Relaxed structures from a DFT study of Co on Rh's site at the 1/2⟨110⟩ 60° dislocation in Rh (Fm-3m)

They can include metastable forms and reference structures, such as a clean host or a free molecule. Learned potentials proposed many of the starting structures, and made any amorphous part.

The defect in the dipole's cell (CoRh629, net moment 2 μB), relaxed in PBEsol with the first 429 atoms held:
630
Lattice="40.6923 0 -0.6684 1.2043 26.2167 0.6924 0 0 8.0214" pbc="T T T"
Rh 19.523 1.009 -0.283
Rh 21.156 3.115 -0.21
Rh 19.806 7.525 -0.113
Rh 23.121 18.385 0.141
Rh 27.5 18.365 0.097
Rh 2.021 7.829 0.24
Rh 25.531 20.588 0.215
Rh 30.449 20.615 0.274
Rh 27.092 22.721 0.34
Rh 22.22 22.829 0.285
Rh 23.88 24.935 0.37
Rh 31.973 22.773 0.484
Rh 35.343 20.712 0.672
Rh 36.815 22.917 0.705
Rh 2.701 1.299 0.774
Rh 40.088 20.876 0.786
Rh 41.566 23.092 0.764
Rh 7.524 1.367 0.937
Rh 4.237 3.482 0.891
Rh 40.325 14.306 0.942
Rh 38.699 18.637 0.91
Rh 17.13 1.117 1.041
Rh 12.33 1.321 1.006
Rh 9.119 3.534 1.036
Rh 37.264 16.377 1.008
Rh 21.91 0.917 1.071
Rh 18.78 3.206 1.115
Rh 13.991 3.427 1.091
Rh 5.761 5.64 1.101
Rh 34.191 18.426 1.138
Rh 20.435 5.313 1.179
Rh 15.682 5.508 1.171
Rh 10.679 5.668 1.161
Rh 17.535 7.624 1.223
Rh 13.092 7.872 1.235
Rh 8.712 7.89 1.279
Rh 19.139 9.757 1.275
Rh 14.644 9.988 1.295
Rh 10.167 10.113 1.344
Rh 20.701 11.896 1.32
Rh 16.198 12.118 1.341
Rh 4.257 7.856 1.431
Rh 5.706 10.07 1.444
Rh 7.198 12.293 1.428
Rh 11.697 12.292 1.371
Rh 22.263 14.033 1.359
Rh 17.765 14.255 1.383
Rh 13.247 14.443 1.402
Rh 8.709 14.504 1.432
Rh 23.808 16.174 1.398
Rh 19.325 16.389 1.43
Rh 14.805 16.59 1.442
Rh 29.72 18.397 1.384
Rh 2.382 25.305 1.436
Rh 2.685 12.212 1.54
Rh 4.172 14.444 1.496
Rh 1.112 16.556 1.548
Rh 5.676 16.668 1.478
Rh 10.244 16.691 1.451
Rh 25.307 18.332 1.461
Rh 20.916 18.511 1.486
Rh 16.405 18.732 1.489
Rh 2.59 18.792 1.498
Rh 7.199 18.879 1.478
Rh 11.812 18.861 1.483
Rh 22.987 20.644 1.546
Rh 18.137 20.854 1.539
Rh 4.077 21.012 1.474
Rh 13.427 21.012 1.526
Rh 8.749 21.069 1.501
Rh 5.6 23.218 1.488
Rh 7.151 25.407 1.544
Rh 1.209 9.975 1.613
Rh 28.017 20.592 1.568
Rh 24.642 22.739 1.644
Rh 19.818 22.943 1.608
Rh 15.054 23.141 1.586
Rh 10.326 23.24 1.551
Rh 11.919 25.398 1.622
Rh 32.883 20.661 1.745
Rh 29.538 22.744 1.726
Rh 26.279 24.889 1.735
Rh 21.478 25.03 1.687
Rh 16.687 25.248 1.658
Rh 34.413 22.821 1.972
Rh 0.304 1.219 2.051
Rh 1.797 3.434 2.077
Rh 37.731 20.793 2.1
Rh 39.194 23.009 2.075
Rh 40.692 25.222 2.07
Rh 5.11 1.342 2.204
Rh 40.986 18.722 2.196
Rh 9.931 1.367 2.315
Rh 6.673 3.512 2.323
Rh 3.327 5.594 2.303
Rh 41.111 12.137 2.288
Rh 39.531 16.474 2.272
Rh 36.434 18.532 2.334
Rh 19.523 1.009 2.391
Rh 14.732 1.227 2.363
Rh 16.392 3.313 2.441
Rh 11.568 3.517 2.406
Rh 21.156 3.115 2.464
Rh 18.073 5.403 2.511
Rh 13.223 5.612 2.504
Rh 8.193 5.663 2.482
Rh 19.806 7.525 2.561
Rh 15.296 7.746 2.563
Rh 10.905 7.923 2.589
Rh 16.886 9.868 2.619
Rh 31.955 18.4 2.62
Rh 6.492 7.859 2.666
Rh 7.936 10.096 2.723
Rh 12.404 10.082 2.652
Rh 18.446 12.002 2.666
Rh 13.949 12.223 2.691
Rh 9.446 12.31 2.731
Rh 20.013 14.139 2.709
Rh 15.511 14.36 2.73
Rh 4.946 12.263 2.812
Rh 6.442 14.485 2.795
Rh 10.978 14.492 2.751
Rh 21.568 16.268 2.755
Rh 17.072 16.499 2.775
Rh 3.393 16.621 2.843
Rh 7.96 16.694 2.798
Rh 12.528 16.655 2.783
Rh 23.121 18.385 2.815
Rh 27.5 18.365 2.771
Rh 18.676 18.633 2.826
Rh 4.893 18.845 2.82
Rh 14.114 18.809 2.823
Rh 9.506 18.885 2.816
Rh 1.739 20.95 2.801
Rh 6.413 21.054 2.822
Rh 3.238 23.165 2.794
Rh 4.764 25.371 2.82
Rh 2.021 7.829 2.913
Rh 3.464 10.04 2.855
Rh 1.901 14.385 2.884
Rh 25.531 20.588 2.889
Rh 30.449 20.615 2.948
Rh 20.527 20.749 2.879
Rh 15.775 20.943 2.871
Rh 11.086 21.055 2.852
Rh 17.43 23.051 2.935
Rh 7.963 23.243 2.859
Rh 12.687 23.206 2.908
Rh 9.538 25.418 2.928
Rh 27.092 22.721 3.014
Rh 22.22 22.829 2.959
Rh 23.88 24.935 3.044
Rh 19.08 25.14 3.009
Rh 14.3 25.339 2.979
Rh 31.973 22.773 3.157
Rh 35.343 20.712 3.346
Rh 2.701 1.299 3.447
Rh 36.815 22.917 3.379
Rh 41.566 23.092 3.438
Rh 40.088 20.876 3.459
Rh 7.524 1.367 3.611
Rh 4.237 3.482 3.565
Rh 40.325 14.306 3.616
Rh 38.699 18.637 3.584
Rh 21.91 0.917 3.744
Rh 17.13 1.117 3.714
Rh 12.33 1.321 3.679
Rh 9.119 3.534 3.71
Rh 37.264 16.377 3.682
Rh 18.78 3.206 3.788
Rh 13.991 3.427 3.765
Rh 15.682 5.508 3.845
Rh 5.761 5.64 3.775
Rh 10.679 5.668 3.835
Rh 34.191 18.426 3.811
Rh 20.435 5.313 3.852
Rh 17.535 7.624 3.897
Rh 13.092 7.872 3.909
Rh 19.139 9.757 3.949
Rh 8.712 7.89 3.953
Rh 14.644 9.988 3.969
Rh 10.167 10.113 4.018
Rh 20.7 11.896 3.994
Rh 16.198 12.118 4.015
Rh 11.697 12.292 4.044
Rh 22.263 14.033 4.033
Rh 4.257 7.856 4.105
Rh 5.706 10.07 4.117
Rh 7.198 12.293 4.102
Rh 17.765 14.255 4.057
Rh 13.247 14.443 4.076
Rh 8.709 14.504 4.106
Rh 23.808 16.174 4.072
Rh 19.325 16.389 4.104
Rh 14.805 16.59 4.116
Rh 10.244 16.691 4.125
Rh 25.307 18.332 4.135
Rh 29.72 18.397 4.058
Rh 4.077 21.012 4.148
Rh 2.382 25.305 4.11
Rh 2.685 12.212 4.213
Rh 4.172 14.444 4.17
Rh 1.112 16.556 4.222
Rh 5.676 16.668 4.152
Rh 20.916 18.511 4.16
Rh 16.405 18.732 4.162
Rh 2.59 18.792 4.172
Rh 7.199 18.879 4.152
Rh 11.812 18.861 4.156
Rh 22.987 20.644 4.22
Rh 28.017 20.592 4.242
Rh 18.137 20.854 4.213
Rh 13.427 21.012 4.2
Rh 8.749 21.069 4.175
Rh 5.6 23.218 4.161
Rh 10.326 23.24 4.225
Rh 7.151 25.407 4.217
Rh 1.209 9.975 4.286
Rh 24.642 22.739 4.318
Rh 19.818 22.943 4.282
Rh 15.054 23.141 4.26
Rh 16.687 25.248 4.332
Rh 11.919 25.398 4.295
Rh 32.883 20.661 4.419
Rh 29.538 22.744 4.4
Rh 26.279 24.889 4.408
Rh 21.478 25.03 4.36
Rh 34.413 22.821 4.646
Rh 0.304 1.219 4.725
Rh 39.194 23.009 4.749
Rh 40.692 25.222 4.744
Rh 1.797 3.434 4.751
Rh 37.731 20.793 4.774
Rh 5.11 1.342 4.877
Rh 39.531 16.474 4.946
Rh 40.986 18.722 4.87
Rh 14.732 1.227 5.036
Rh 9.931 1.367 4.989
Rh 6.672 3.512 4.996
Rh 3.327 5.594 4.977
Rh 41.111 12.137 4.962
Rh 36.434 18.532 5.008
Rh 19.523 1.009 5.065
Rh 21.156 3.115 5.138
Rh 16.392 3.313 5.115
Rh 11.568 3.517 5.079
Rh 18.073 5.403 5.184
Rh 13.223 5.612 5.177
Rh 8.193 5.663 5.156
Rh 19.806 7.525 5.234
Rh 15.296 7.746 5.237
Rh 6.492 7.859 5.34
Rh 10.905 7.923 5.263
Rh 16.886 9.868 5.293
Rh 12.404 10.082 5.325
Rh 18.446 12.002 5.34
Rh 31.955 18.4 5.294
Rh 7.936 10.096 5.397
Rh 13.949 12.223 5.365
Rh 9.446 12.31 5.404
Rh 20.013 14.139 5.382
Rh 15.511 14.36 5.403
Rh 10.978 14.492 5.425
Rh 21.568 16.268 5.429
Rh 17.072 16.499 5.448
Rh 27.5 18.365 5.445
Rh 3.464 10.04 5.529
Rh 4.946 12.263 5.486
Rh 6.442 14.485 5.469
Rh 3.393 16.621 5.517
Rh 7.96 16.694 5.472
Rh 12.528 16.655 5.456
Rh 23.121 18.385 5.488
Rh 18.676 18.633 5.5
Rh 4.893 18.845 5.494
Rh 14.114 18.809 5.497
Rh 9.506 18.885 5.49
Rh 1.739 20.95 5.475
Rh 15.775 20.943 5.544
Rh 6.413 21.054 5.496
Rh 11.086 21.055 5.526
Rh 3.238 23.165 5.468
Rh 7.963 23.243 5.533
Rh 4.764 25.371 5.494
Rh 2.021 7.829 5.587
Rh 1.901 14.385 5.557
Rh 25.531 20.588 5.563
Rh 30.449 20.615 5.622
Rh 20.527 20.749 5.552
Rh 22.22 22.829 5.633
Rh 17.43 23.051 5.608
Rh 12.687 23.206 5.582
Rh 9.538 25.418 5.602
Rh 27.091 22.721 5.688
Rh 23.88 24.935 5.718
Rh 19.08 25.14 5.682
Rh 14.3 25.339 5.653
Rh 31.973 22.773 5.831
Rh 35.343 20.712 6.02
Rh 2.701 1.299 6.121
Rh 40.088 20.876 6.133
Rh 36.815 22.917 6.052
Rh 41.566 23.092 6.112
Rh 4.237 3.482 6.239
Rh 7.524 1.367 6.284
Rh 40.325 14.306 6.29
Rh 38.699 18.637 6.258
Rh 21.91 0.917 6.418
Rh 17.13 1.117 6.388
Rh 12.33 1.321 6.353
Rh 13.991 3.427 6.438
Rh 9.119 3.534 6.383
Rh 5.761 5.64 6.449
Rh 37.264 16.377 6.356
Rh 18.78 3.206 6.462
Rh 20.435 5.313 6.526
Rh 15.682 5.508 6.518
Rh 10.679 5.668 6.509
Rh 34.191 18.426 6.485
Rh 17.535 7.624 6.571
Rh 8.712 7.89 6.627
Rh 13.092 7.872 6.583
Rh 19.139 9.757 6.622
Rh 14.644 9.988 6.643
Rh 10.167 10.113 6.691
Rh 20.701 11.896 6.667
Rh 16.198 12.118 6.689
Rh 11.697 12.292 6.718
Rh 22.263 14.033 6.706
Rh 17.765 14.255 6.731
Rh 23.808 16.174 6.746
Rh 29.72 18.397 6.731
Rh 4.257 7.856 6.778
Rh 5.706 10.071 6.791
Rh 7.198 12.293 6.775
Rh 4.172 14.444 6.843
Rh 13.247 14.443 6.75
Rh 8.709 14.504 6.78
Rh 19.325 16.389 6.778
Rh 14.805 16.59 6.79
Rh 5.676 16.668 6.826
Rh 10.244 16.691 6.799
Rh 25.307 18.332 6.808
Rh 20.916 18.511 6.834
Rh 16.405 18.732 6.836
Rh 2.59 18.792 6.846
Rh 7.199 18.879 6.826
Rh 11.812 18.861 6.83
Rh 4.077 21.012 6.821
Rh 8.749 21.069 6.848
Rh 5.6 23.218 6.835
Rh 2.382 25.305 6.784
Rh 2.685 12.212 6.887
Rh 1.112 16.556 6.895
Rh 22.987 20.644 6.893
Rh 28.017 20.592 6.915
Rh 18.137 20.854 6.886
Rh 13.427 21.012 6.874
Rh 15.054 23.141 6.934
Rh 10.326 23.24 6.898
Rh 7.151 25.407 6.891
Rh 1.209 9.975 6.96
Rh 24.642 22.739 6.991
Rh 19.818 22.943 6.956
Rh 21.478 25.03 7.035
Rh 16.687 25.248 7.006
Rh 11.919 25.398 6.969
Rh 32.883 20.661 7.092
Rh 29.538 22.743 7.074
Rh 26.279 24.889 7.082
Rh 34.413 22.821 7.319
Rh 0.304 1.219 7.398
Rh 1.797 3.434 7.424
Rh 37.731 20.793 7.447
Rh 39.194 23.009 7.422
Rh 40.692 25.222 7.417
Rh 40.986 18.722 7.544
Rh 5.11 1.342 7.551
Rh 41.111 12.137 7.635
Rh 39.531 16.474 7.62
Rh 14.732 1.227 7.71
Rh 9.931 1.367 7.662
Rh 6.672 3.512 7.67
Rh 3.327 5.594 7.651
Rh 36.434 18.532 7.681
Rh 16.392 3.313 7.788
Rh 11.568 3.517 7.753
Rh 8.193 5.663 7.829
Rh 18.073 5.403 7.858
Rh 13.223 5.612 7.851
Rh 15.296 7.746 7.911
Rh 10.905 7.924 7.936
Rh 6.492 7.859 8.014
Rh 16.886 9.868 7.967
Rh 12.404 10.082 7.999
Rh 18.446 12.002 8.014
Rh 13.949 12.223 8.038
Rh 31.955 18.4 7.967
Rh 7.936 10.096 8.07
Rh 9.446 12.31 8.078
Rh 20.013 14.139 8.057
Rh 15.511 14.36 8.078
Rh 6.442 14.485 8.143
Rh 10.978 14.492 8.1
Rh 21.568 16.268 8.102
Rh 17.072 16.499 8.123
Rh 7.96 16.694 8.146
Rh 12.528 16.655 8.131
Rh 1.739 20.95 8.149
Rh 3.238 23.165 8.142
Rh 3.464 10.04 8.202
Rh 4.946 12.263 8.16
Rh 1.901 14.385 8.232
Rh 3.393 16.621 8.191
Rh 18.676 18.633 8.174
Rh 4.893 18.845 8.168
Rh 14.114 18.809 8.171
Rh 9.506 18.885 8.164
Rh 20.527 20.749 8.227
Rh 15.775 20.943 8.219
Rh 6.413 21.054 8.171
Rh 11.086 21.055 8.2
Rh 7.963 23.243 8.207
Rh 4.764 25.371 8.168
Rh 17.43 23.051 8.283
Rh 12.687 23.206 8.256
Rh 14.3 25.339 8.327
Rh 9.538 25.418 8.276
Rh 19.08 25.14 8.357
Rh 39.639 9.877 -0.3
Rh 29.059 0.849 -0.169
Rh 24.291 0.859 -0.246
Rh 25.885 3.017 -0.176
Rh 22.784 5.244 -0.15
Rh 38.202 7.618 -0.203
Rh 35.095 9.697 -0.17
Rh 36.579 11.948 -0.234
Rh 33.526 14.042 -0.163
Rh 33.827 0.952 -0.061
Rh 30.611 3.042 -0.11
Rh 35.334 3.165 -0.057
Rh 27.466 5.189 -0.123
Rh 32.125 5.264 -0.086
Rh 36.812 5.38 -0.078
Rh 24.401 7.395 -0.107
Rh 29.035 7.377 -0.089
Rh 33.599 7.464 -0.11
Rh 25.97 9.563 -0.076
Rh 30.541 9.567 -0.091
Rh 21.407 9.666 -0.067
Rh 27.504 11.748 -0.056
Rh 32.038 11.806 -0.118
Rh 29.015 13.96 -0.052
Rh 38.6 1.124 0.006
Rh 40.087 3.338 0.002
Rh 22.965 11.812 -0.027
Rh 24.515 13.963 0.006
Rh 26.046 16.141 0.032
Rh 28.686 24.889 0.439
Rh 33.508 24.956 0.602
Rh 0.866 5.543 0.702
Rh 38.301 25.131 0.701
Rh 40.468 7.722 1.048
Rh 38.845 12.043 1.031
Rh 26.676 0.841 1.122
Rh 23.524 3.05 1.141
Rh 37.371 9.779 1.109
Rh 35.791 14.114 1.095
Rh 31.446 0.887 1.229
Rh 28.25 3.016 1.19
Rh 25.128 5.202 1.197
Rh 29.812 5.219 1.228
Rh 34.466 5.308 1.248
Rh 22.098 7.447 1.226
Rh 26.711 7.37 1.233
Co 31.318 7.41 1.229
Rh 35.912 7.534 1.185
Rh 32.807 9.617 1.207
Rh 34.309 11.867 1.166
Rh 31.266 13.988 1.238
Rh 32.747 16.214 1.195
Rh 36.209 1.034 1.311
Rh 32.969 3.095 1.255
Rh 37.707 3.247 1.306
Rh 39.17 5.462 1.281
Rh 23.685 9.6 1.267
Rh 28.255 9.558 1.251
Rh 25.235 11.762 1.298
Rh 29.771 11.765 1.254
Rh 26.766 13.944 1.319
Rh 28.276 16.158 1.327
Rh 31.1 24.914 1.846
Rh 35.905 25.036 1.998
Rh 24.292 0.859 2.427
Rh 39.639 9.877 2.374
Rh 36.579 11.948 2.44
Rh 38.058 14.211 2.351
Rh 35.003 16.278 2.438
Rh 29.059 0.849 2.506
Rh 25.886 3.017 2.499
Rh 22.785 5.244 2.523
Rh 27.466 5.189 2.547
Rh 33.596 7.464 2.538
Rh 38.202 7.618 2.471
Rh 35.095 9.696 2.5
Rh 33.526 14.041 2.511
Rh 33.827 0.952 2.613
Rh 30.611 3.041 2.56
Rh 35.334 3.165 2.617
Rh 32.125 5.262 2.563
Rh 36.812 5.38 2.595
Rh 24.401 7.395 2.567
Rh 29.034 7.377 2.559
Rh 25.97 9.563 2.598
Rh 30.543 9.566 2.558
Rh 21.407 9.666 2.607
Rh 27.504 11.748 2.617
Rh 22.965 11.812 2.647
Rh 32.038 11.806 2.553
Rh 29.015 13.96 2.622
Rh 30.506 16.184 2.606
Rh 38.6 1.124 2.68
Rh 40.087 3.338 2.676
Rh 24.515 13.964 2.68
Rh 26.045 16.141 2.706
Rh 28.686 24.889 3.112
Rh 33.508 24.956 3.276
Rh 0.866 5.543 3.376
Rh 38.301 25.132 3.375
Rh 40.468 7.723 3.722
Rh 38.845 12.043 3.705
Rh 26.673 0.838 3.795
Rh 23.523 3.05 3.815
Rh 37.372 9.781 3.783
Rh 34.309 11.868 3.839
Rh 35.793 14.117 3.769
Rh 31.445 0.886 3.902
Rh 28.249 3.015 3.863
Rh 32.97 3.096 3.927
Rh 25.126 5.201 3.871
Rh 29.8 5.205 3.9
Rh 34.465 5.308 3.922
Rh 22.1 7.447 3.901
Rh 26.711 7.371 3.905
Rh 31.318 7.41 3.884
Rh 35.911 7.533 3.856
Rh 23.685 9.6 3.941
Rh 28.257 9.557 3.925
Rh 32.815 9.631 3.879
Rh 29.771 11.765 3.926
Rh 31.267 13.99 3.911
Rh 32.747 16.214 3.869
Rh 36.21 1.034 3.985
Rh 37.707 3.247 3.979
Rh 39.17 5.462 3.955
Rh 25.235 11.763 3.972
Rh 26.766 13.943 3.993
Rh 28.276 16.157 4.001
Rh 31.099 24.913 4.519
Rh 35.904 25.038 4.673
Rh 39.638 9.877 5.048
Rh 38.058 14.211 5.025
Rh 24.291 0.859 5.101
Rh 38.196 7.618 5.145
Rh 36.579 11.948 5.114
Rh 35.003 16.279 5.112
Rh 29.059 0.849 5.179
Rh 25.886 3.017 5.172
Rh 30.611 3.041 5.236
Rh 22.785 5.244 5.197
Rh 27.464 5.189 5.223
Rh 32.133 5.249 5.249
Rh 24.408 7.395 5.24
Rh 29.017 7.378 5.245
Rh 33.615 7.462 5.225
Rh 30.536 9.582 5.245
Rh 35.096 9.696 5.176
Rh 32.038 11.808 5.228
Rh 33.526 14.041 5.185
Rh 33.824 0.958 5.286
Rh 35.336 3.165 5.291
Rh 36.813 5.379 5.269
Rh 25.97 9.564 5.272
Rh 21.407 9.666 5.281
Rh 27.503 11.748 5.291
Rh 22.965 11.813 5.321
Rh 29.017 13.953 5.295
Rh 30.506 16.183 5.28
Rh 38.6 1.124 5.354
Rh 40.088 3.338 5.35
Rh 24.515 13.964 5.353
Rh 26.045 16.141 5.38
Rh 28.685 24.889 5.786
Rh 33.509 24.957 5.949
Rh 0.867 5.543 6.05
Rh 38.301 25.132 6.048
Rh 40.467 7.723 6.395
Rh 38.845 12.043 6.379
Rh 35.793 14.117 6.442
Rh 26.673 0.838 6.468
Rh 23.523 3.05 6.489
Rh 28.249 3.015 6.539
Rh 25.126 5.201 6.545
Rh 35.912 7.533 6.534
Rh 37.372 9.781 6.457
Rh 34.309 11.868 6.515
Rh 32.747 16.214 6.543
Rh 31.445 0.886 6.577
Rh 32.97 3.096 6.604
Rh 29.8 5.206 6.576
Rh 34.465 5.309 6.595
Rh 39.171 5.462 6.628
Rh 22.099 7.447 6.573
Rh 26.711 7.371 6.584
Rh 31.317 7.41 6.597
Rh 23.685 9.6 6.614
Rh 28.257 9.557 6.599
Rh 32.815 9.631 6.555
Rh 25.235 11.762 6.646
Rh 29.771 11.765 6.604
Rh 31.267 13.991 6.586
Rh 36.21 1.034 6.658
Rh 37.707 3.247 6.654
Rh 26.766 13.944 6.667
Rh 28.276 16.157 6.674
Rh 31.099 24.913 7.193
Rh 35.904 25.037 7.345
Rh 38.058 14.211 7.699
Rh 35.003 16.278 7.786
Rh 30.506 16.184 7.954

The defect in the perfect supercell (CoRh242, net moment 2 μB), relaxed in PBEsol with the first 39 atoms held:
243
Lattice="20.8401 0 1.3369 11.5778 19.6482 1.3369 0 0 8.0214" pbc="T T T"
Rh 6.947 6.549 1.337
Rh 8.49 8.733 1.337
Rh 7.719 4.366 2.674
Rh 9.262 6.549 2.674
Rh 6.175 8.733 2.674
Rh 10.806 8.733 2.674
Rh 24.699 8.733 2.674
Rh 16.981 10.916 2.674
Rh 21.612 10.916 2.674
Rh 18.525 13.099 2.674
Rh 20.068 15.282 2.674
Rh 6.947 6.549 4.011
Rh 8.49 8.733 4.011
Rh 19.296 10.916 4.011
Rh 20.84 13.099 4.011
Rh 7.719 4.366 5.348
Rh 9.262 6.549 5.348
Rh 6.175 8.733 5.348
Rh 10.806 8.733 5.348
Rh 24.699 8.733 5.348
Rh 16.981 10.916 5.348
Rh 21.612 10.916 5.348
Rh 18.525 13.099 5.348
Rh 20.068 15.282 5.348
Rh 6.947 6.549 6.685
Rh 8.49 8.733 6.685
Rh 19.296 10.916 6.685
Rh 20.84 13.099 6.685
Rh 7.719 4.366 8.021
Rh 9.262 6.549 8.021
Rh 6.175 8.733 8.021
Rh 10.806 8.733 8.021
Rh 24.699 8.733 8.021
Rh 16.981 10.916 8.021
Rh 21.612 10.916 8.021
Rh 18.525 13.099 8.021
Rh 20.068 15.282 8.021
Rh 19.296 10.916 9.358
Rh 20.84 13.099 9.358
Rh 2.31 0.001 1.334
Rh 6.945 0 1.337
Rh 11.58 0 1.337
Rh 16.23 0.001 1.324
Rh 3.858 2.184 1.336
Rh 8.491 2.183 1.337
Rh 13.125 2.182 1.337
Rh 17.76 2.164 1.325
Rh 5.403 4.367 1.337
Rh 10.035 4.366 1.337
Rh 14.668 4.364 1.337
Rh 11.578 6.549 1.337
Rh 16.21 6.548 1.337
Rh 13.122 8.733 1.337
Rh 10.034 10.917 1.337
Rh 14.665 10.917 1.337
Rh 11.577 13.102 1.336
Rh 13.119 15.285 1.336
Rh 4.622 0.001 2.674
Rh 9.264 0 2.674
Rh 13.9 0.001 2.671
Rh 18.524 0.002 2.652
Rh 1.541 2.182 2.673
Rh 6.174 2.183 2.673
Rh 10.808 2.183 2.674
Rh 15.443 2.18 2.674
Rh 20.066 2.18 2.673
Rh 3.087 4.366 2.674
Rh 12.351 4.366 2.673
Rh 16.983 4.362 2.672
Rh 21.611 4.365 2.673
Rh 4.631 6.55 2.674
Rh 13.894 6.549 2.674
Rh 18.526 6.548 2.673
Rh 23.155 6.549 2.674
Rh 15.438 8.731 2.674
Rh 20.068 8.733 2.674
Rh 7.718 10.917 2.674
Rh 12.349 10.919 2.674
Rh 26.243 10.917 2.673
Rh 9.261 13.101 2.673
Rh 13.893 13.101 2.673
Rh 23.156 13.1 2.674
Rh 27.788 13.101 2.674
Rh 10.804 15.288 2.671
Rh 15.436 15.283 2.673
Rh 24.7 15.284 2.674
Rh 29.332 15.288 2.672
Rh 12.344 17.47 2.673
Rh 16.979 17.466 2.674
Rh 21.613 17.465 2.673
Rh 26.247 17.469 2.672
Rh 30.867 17.487 2.661
Rh 2.31 0.001 4.012
Rh 6.946 0.001 4.01
Rh 11.587 0 4.01
Rh 16.214 0.002 4.01
Rh 20.835 0 4.011
Rh 3.858 2.184 4.011
Rh 8.491 2.183 4.01
Rh 13.124 2.184 4.01
Rh 17.753 2.179 4.011
Rh 5.403 4.367 4.011
Rh 10.035 4.366 4.011
Rh 14.666 4.365 4.01
Rh 19.296 4.364 4.01
Rh 16.212 6.541 4.011
Rh 20.84 6.549 4.011
Rh 11.578 6.55 4.011
Rh 13.121 8.734 4.011
Rh 17.753 8.731 4.011
Rh 22.384 8.733 4.011
Rh 10.034 10.918 4.011
Rh 14.665 10.916 4.011
Rh 23.928 10.916 4.011
Rh 11.575 13.108 4.01
Rh 16.209 13.099 4.011
Rh 25.472 13.1 4.011
Rh 13.121 15.285 4.01
Rh 17.752 15.282 4.01
Rh 22.384 15.282 4.011
Rh 27.017 15.285 4.009
Rh 14.663 17.466 4.01
Rh 19.297 17.466 4.011
Rh 23.929 17.465 4.01
Rh 28.561 17.47 4.009
Rh 4.629 0.001 5.347
Rh 9.265 0 5.347
Rh 13.9 0 5.349
Rh 1.54 2.182 5.349
Rh 6.174 2.183 5.348
Rh 10.808 2.183 5.347
Rh 15.443 2.18 5.347
Rh 20.066 2.18 5.348
Rh 3.087 4.366 5.347
Rh 12.351 4.366 5.348
Rh 16.983 4.362 5.35
Rh 21.611 4.365 5.348
Rh 4.631 6.55 5.348
Rh 13.894 6.549 5.347
Rh 18.526 6.548 5.348
Rh 23.155 6.549 5.347
Rh 15.438 8.731 5.347
Rh 20.068 8.733 5.348
Rh 7.719 10.917 5.347
Rh 12.349 10.919 5.347
Rh 26.243 10.916 5.348
Rh 9.262 13.101 5.348
Rh 13.893 13.101 5.347
Rh 23.156 13.099 5.347
Rh 27.787 13.101 5.347
Rh 10.804 15.289 5.348
Rh 15.436 15.283 5.347
Rh 24.701 15.284 5.347
Rh 29.332 15.287 5.347
Rh 12.345 17.471 5.346
Rh 16.98 17.466 5.347
Rh 21.614 17.466 5.347
Rh 26.246 17.468 5.347
Rh 30.874 17.472 5.346
Rh 18.525 0.001 5.367
Rh 2.311 0.002 6.684
Rh 6.946 0.001 6.684
Rh 11.58 0 6.684
Rh 16.23 0.001 6.695
Rh 20.819 0.002 6.696
Rh 3.857 2.183 6.684
Rh 8.491 2.183 6.684
Rh 13.125 2.182 6.684
Rh 17.761 2.164 6.696
Rh 5.403 4.366 6.684
Rh 10.035 4.366 6.684
Rh 14.668 4.364 6.684
Rh 19.296 4.362 6.686
Rh 11.578 6.549 6.684
Rh 16.21 6.548 6.684
Rh 20.84 6.549 6.684
Rh 13.122 8.733 6.684
Rh 17.753 8.732 6.684
Rh 22.384 8.732 6.685
Rh 10.034 10.917 6.684
Rh 14.665 10.916 6.684
Rh 23.928 10.916 6.685
Rh 11.577 13.102 6.684
Rh 16.209 13.1 6.684
Rh 25.472 13.1 6.684
Rh 13.119 15.286 6.684
Rh 17.752 15.283 6.684
Rh 22.384 15.282 6.684
Rh 27.017 15.285 6.685
Rh 14.662 17.467 6.684
Rh 19.297 17.466 6.684
Rh 23.93 17.465 6.685
Rh 28.562 17.471 6.685
Rh 4.63 0.001 8.021
Rh 9.264 0 8.021
Rh 13.899 0 8.021
Co 18.525 0.001 8.021
Rh 1.54 2.182 8.02
Rh 6.174 2.183 8.021
Rh 10.808 2.183 8.021
Rh 15.441 2.182 8.021
Rh 20.055 2.166 8.021
Rh 3.087 4.366 8.021
Rh 12.351 4.366 8.021
Rh 16.984 4.362 8.021
Rh 21.61 4.363 8.021
Rh 4.631 6.55 8.021
Rh 13.895 6.549 8.021
Rh 18.525 6.547 8.021
Rh 23.153 6.546 8.021
Rh 15.438 8.732 8.021
Rh 20.068 8.732 8.021
Rh 7.719 10.917 8.021
Rh 12.349 10.917 8.021
Rh 26.244 10.917 8.021
Rh 9.262 13.103 8.021
Rh 13.893 13.101 8.021
Rh 23.157 13.1 8.022
Rh 27.788 13.101 8.021
Rh 10.803 15.288 8.02
Rh 15.436 15.283 8.021
Rh 24.7 15.284 8.021
Rh 29.332 15.288 8.022
Rh 12.345 17.47 8.021
Rh 16.979 17.466 8.021
Rh 21.613 17.465 8.021
Rh 26.247 17.468 8.023
Rh 30.867 17.487 8.032
Rh 20.819 0.001 9.346
Rh 19.296 4.362 9.357
Rh 20.84 6.549 9.358
Rh 17.753 8.732 9.358
Rh 22.383 8.732 9.358
Rh 23.928 10.917 9.358
Rh 16.209 13.1 9.358
Rh 25.474 13.104 9.358
Rh 17.752 15.283 9.358
Rh 22.384 15.283 9.358
Rh 27.018 15.287 9.358
Rh 14.662 17.467 9.358
Rh 19.296 17.466 9.358
Rh 23.931 17.466 9.358
Rh 28.572 17.485 9.358
